Relaxed structures: Fm-3m Al(111) on I41/a CaZnF4(112)

14 cells of Al(111) on 2 of CaZnF4(112), with [2-31] along [1-10]; the film is strained by +2.4% and −0.4% in the plane and −0.5% along its normal. The learned potential PET-MAD placed the film on the substrate, for up to three pairs of terminations. DFT then relaxed up to 6 Å on each side of the interface, with the rest of the substrate held and the rest of the film rigid, and the same atoms of each slab alone.

The interface (Al84Ca24F96Zn24), relaxed in r2SCAN+rVV10:
228
Lattice="0 7.4097 0 -13.1973 0 0 0 0 44.8" pbc="T T F"
F -8.842 2.463 6.817
F -2.244 2.463 6.817
F -8.806 5.483 7.27
F -2.207 5.483 7.27
F -12.595 4.019 7.576
F -5.997 4.019 7.576
F -12.656 7.206 7.588
F -6.058 7.206 7.588
Ca -10.186 3.796 7.934
Ca -3.587 3.796 7.934
Ca -7.103 1.92 7.994
Ca -0.504 1.92 7.994
Zn -7.075 5.577 8.005
Zn -0.477 5.577 8.005
F -11.32 1.848 8.291
F -4.721 1.848 8.291
Zn -10.657 0.089 8.48
Zn -4.059 0.089 8.48
F -8.764 0.435 8.835
F -2.166 0.435 8.835
F -10.899 5.695 8.985
F -4.3 5.695 8.985
F -8.281 3.531 9.238
F -1.682 3.531 9.238
F -6.97 5.888 9.945
F -0.371 5.888 9.945
F -6.72 1.526 10.251
F -0.121 1.526 10.251
F -10.787 3.479 10.427
F -4.189 3.479 10.427
F -10.711 0.287 10.69
F -4.112 0.287 10.69
Ca -8.297 0.019 11.075
Ca -1.698 0.019 11.075
Zn -11.686 1.948 11.135
Zn -5.087 1.948 11.135
Zn -8.403 3.728 11.137
Zn -1.804 3.728 11.137
Ca -11.634 5.532 11.145
Ca -5.036 5.532 11.145
F -9.288 5.397 11.505
F -2.69 5.397 11.505
F -8.918 2.055 11.944
F -2.32 2.055 11.944
F -13.183 3.922 11.877
F -6.584 3.922 11.877
F -12.927 7.131 12.287
F -6.329 7.131 12.287
F -11.531 2.131 13.038
F -4.933 2.131 13.038
F -11.28 5.279 13.408
F -4.681 5.279 13.408
F -8.87 7.186 13.404
F -2.271 7.186 13.404
F -8.557 3.929 13.865
F -1.958 3.929 13.865
Zn -12.839 0 14.195
Zn -6.24 0 14.195
Ca -9.54 1.852 14.195
Ca -2.941 1.852 14.195
Ca -12.839 3.705 14.195
Ca -6.24 3.705 14.195
Zn -9.54 5.557 14.195
Zn -2.941 5.557 14.195
F -7.223 1.629 14.525
F -0.624 1.629 14.525
F -11.098 0.278 14.982
F -4.5 0.278 14.982
F -6.91 5.781 14.986
F -0.311 5.781 14.986
F -10.847 3.426 15.353
F -4.248 3.426 15.353
F -9.451 5.835 16.104
F -2.853 5.835 16.104
F -9.2 1.574 16.474
F -2.601 1.574 16.474
F -6.79 3.481 16.47
F -0.191 3.481 16.47
F -13.076 0.224 16.931
F -6.477 0.224 16.931
Ca -10.759 0 17.261
Ca -4.16 0 17.261
Zn -7.46 1.852 17.261
Zn -0.861 1.852 17.261
Zn -10.759 3.705 17.261
Zn -4.16 3.705 17.261
Ca -7.46 5.557 17.261
Ca -0.861 5.557 17.261
F -11.741 5.333 17.591
F -5.143 5.333 17.591
F -9.018 3.983 18.048
F -2.42 3.983 18.048
F -11.429 2.076 18.052
F -4.83 2.076 18.052
F -8.767 7.131 18.419
F -2.168 7.131 18.419
F -7.371 2.131 19.169
F -0.773 2.131 19.169
F -7.133 5.234 19.537
F -0.507 5.245 19.546
F -11.378 7.224 19.517
F -4.705 7.229 19.504
F -11.028 3.898 20.035
F -4.424 3.994 19.973
Zn -11.942 5.563 20.222
Zn -8.713 0.047 20.323
Zn -2.024 0.129 20.287
Ca -5.335 1.895 20.326
Ca -8.677 3.666 20.302
Zn -5.402 5.621 20.263
Ca -11.986 1.861 20.366
Ca -2.145 3.768 20.368
F -9.703 1.663 20.507
F -3.051 1.71 20.525
F -6.928 0.268 20.988
F -9.466 5.776 20.959
F -2.669 5.919 21.111
F -0.324 0.305 21.205
F -6.727 3.35 21.517
F -0.227 3.288 21.564
F -5.221 5.969 22.144
F -11.943 5.607 22.192
F -4.983 1.571 22.568
F -2.959 3.675 22.639
F -11.568 1.579 22.72
F -9.112 3.384 22.757
F -8.961 0.34 22.879
Ca -6.624 0.091 23.193
F -2.381 0.582 23.188
Zn -13.101 4.174 23.223
F -7.661 5.524 23.187
Ca -9.863 5.561 23.177
Ca -3.315 5.824 23.301
Zn -7.006 3.731 23.374
Ca -0.138 0.393 23.465
F -1.021 5.702 23.538
Zn -9.943 1.792 23.929
Zn -3.529 2.15 23.869
F -0.795 2.778 24.349
F -11.46 3.98 24.319
F -6.891 2.067 24.421
F -5.558 4.581 24.485
F -11.141 6.706 24.573
F -4.806 7.175 24.562
Al -1.071 3.096 26.214
Al -11.461 3.767 26.243
Al -6.79 2.078 26.342
Al -3.859 2.565 26.346
Al -5.777 4.686 26.325
Al -10.598 6.435 26.349
Al -9.614 1.645 26.4
Al -4.836 7.313 26.379
Al -8.67 4.306 26.479
Al -7.74 6.87 26.527
Al -2.008 0.434 26.569
Al -2.933 5.214 26.614
Al -0.207 5.749 26.614
Al -12.47 1.068 26.667
Al -10.798 0.545 28.721
Al -7.997 1.09 28.711
Al -5.18 1.558 28.656
Al -2.362 2.139 28.678
Al -12.727 2.713 28.734
Al -9.916 3.188 28.682
Al -7.054 3.703 28.704
Al -4.272 4.184 28.722
Al -11.731 5.31 28.721
Al -8.946 5.833 28.742
Al -6.113 6.331 28.709
Al -1.41 4.738 28.799
Al -3.321 6.874 28.776
Al -0.474 7.401 28.821
Al -9.272 0.002 31.004
Al -6.444 0.531 31.004
Al -3.616 1.06 31.004
Al -0.788 1.589 31.004
Al -11.158 2.119 31.004
Al -8.33 2.648 31.004
Al -5.502 3.177 31.004
Al -2.674 3.706 31.004
Al -13.043 4.236 31.004
Al -10.215 4.765 31.004
Al -7.387 5.294 31.004
Al -4.559 5.824 31.004
Al -1.731 6.353 31.004
Al -12.1 6.882 31.004
Al -4.873 0.002 33.288
Al -2.045 0.531 33.288
Al -12.415 1.06 33.288
Al -9.587 1.589 33.288
Al -6.759 2.119 33.288
Al -3.931 2.648 33.288
Al -1.103 3.177 33.288
Al -11.472 3.706 33.288
Al -8.644 4.236 33.288
Al -5.816 4.765 33.288
Al -2.988 5.294 33.288
Al -0.16 5.824 33.288
Al -10.529 6.353 33.288
Al -7.701 6.882 33.288
Al -0.482 0.012 35.567
Al -10.851 0.541 35.567
Al -8.023 1.07 35.567
Al -5.195 1.6 35.567
Al -2.367 2.129 35.567
Al -12.736 2.658 35.567
Al -9.908 3.187 35.567
Al -7.08 3.717 35.567
Al -4.252 4.246 35.567
Al -1.424 4.775 35.567
Al -11.794 5.304 35.567
Al -8.966 5.834 35.567
Al -6.138 6.363 35.567
Al -3.31 6.892 35.567
Al -9.289 0.015 37.873
Al -6.46 0.544 37.873
Al -3.632 1.073 37.873
Al -0.804 1.603 37.873
Al -11.174 2.132 37.873
Al -8.346 2.661 37.873
Al -5.518 3.19 37.873
Al -2.69 3.72 37.873
Al -13.059 4.249 37.873
Al -10.231 4.778 37.873
Al -7.403 5.308 37.873
Al -4.575 5.837 37.873
Al -1.747 6.366 37.873
Al -12.116 6.895 37.873

The strained slab of Fm-3m Al(111) alone (Al84), relaxed in r2SCAN+rVV10:
84
Lattice="0 7.4097 0 -13.1973 0 0 0 0 25.6" pbc="T T F"
Al -4.851 0.068 7.102
Al -2.023 0.597 7.102
Al -12.392 1.126 7.102
Al -9.564 1.656 7.102
Al -6.736 2.185 7.102
Al -3.908 2.714 7.102
Al -1.08 3.244 7.102
Al -11.45 3.773 7.102
Al -8.622 4.302 7.102
Al -5.794 4.831 7.102
Al -2.966 5.361 7.102
Al -0.138 5.89 7.102
Al -10.507 6.419 7.102
Al -7.679 6.948 7.102
Al -0.451 0.085 9.383
Al -10.82 0.614 9.383
Al -7.992 1.144 9.383
Al -5.164 1.673 9.383
Al -2.336 2.202 9.383
Al -12.705 2.731 9.383
Al -9.877 3.261 9.383
Al -7.049 3.79 9.383
Al -4.221 4.319 9.383
Al -1.393 4.848 9.383
Al -11.763 5.378 9.383
Al -8.935 5.907 9.383
Al -6.107 6.436 9.383
Al -3.279 6.966 9.383
Al -9.26 0.085 11.659
Al -6.432 0.614 11.659
Al -3.604 1.144 11.659
Al -0.776 1.673 11.659
Al -11.146 2.202 11.659
Al -8.318 2.731 11.659
Al -5.49 3.261 11.659
Al -2.662 3.79 11.659
Al -13.031 4.319 11.659
Al -10.203 4.848 11.659
Al -7.375 5.378 11.659
Al -4.547 5.907 11.659
Al -1.719 6.436 11.659
Al -12.088 6.965 11.659
Al -4.861 0.085 13.943
Al -2.033 0.614 13.943
Al -12.403 1.144 13.943
Al -9.575 1.673 13.943
Al -6.747 2.202 13.943
Al -3.919 2.731 13.943
Al -1.091 3.261 13.943
Al -11.46 3.79 13.943
Al -8.632 4.319 13.943
Al -5.804 4.848 13.943
Al -2.976 5.378 13.943
Al -0.148 5.907 13.943
Al -10.517 6.436 13.943
Al -7.689 6.965 13.943
Al -0.47 0.095 16.222
Al -10.839 0.625 16.222
Al -8.011 1.154 16.222
Al -5.183 1.683 16.222
Al -2.355 2.212 16.222
Al -12.724 2.742 16.222
Al -9.896 3.271 16.222
Al -7.068 3.8 16.222
Al -4.24 4.329 16.222
Al -1.412 4.859 16.222
Al -11.782 5.388 16.222
Al -8.954 5.917 16.222
Al -6.126 6.446 16.222
Al -3.298 6.976 16.222
Al -9.277 0.098 18.528
Al -6.449 0.627 18.528
Al -3.62 1.157 18.528
Al -0.792 1.686 18.528
Al -11.162 2.215 18.528
Al -8.334 2.745 18.528
Al -5.506 3.274 18.528
Al -2.678 3.803 18.528
Al -13.047 4.332 18.528
Al -10.219 4.862 18.528
Al -7.391 5.391 18.528
Al -4.563 5.92 18.528
Al -1.735 6.449 18.528
Al -12.104 6.979 18.528
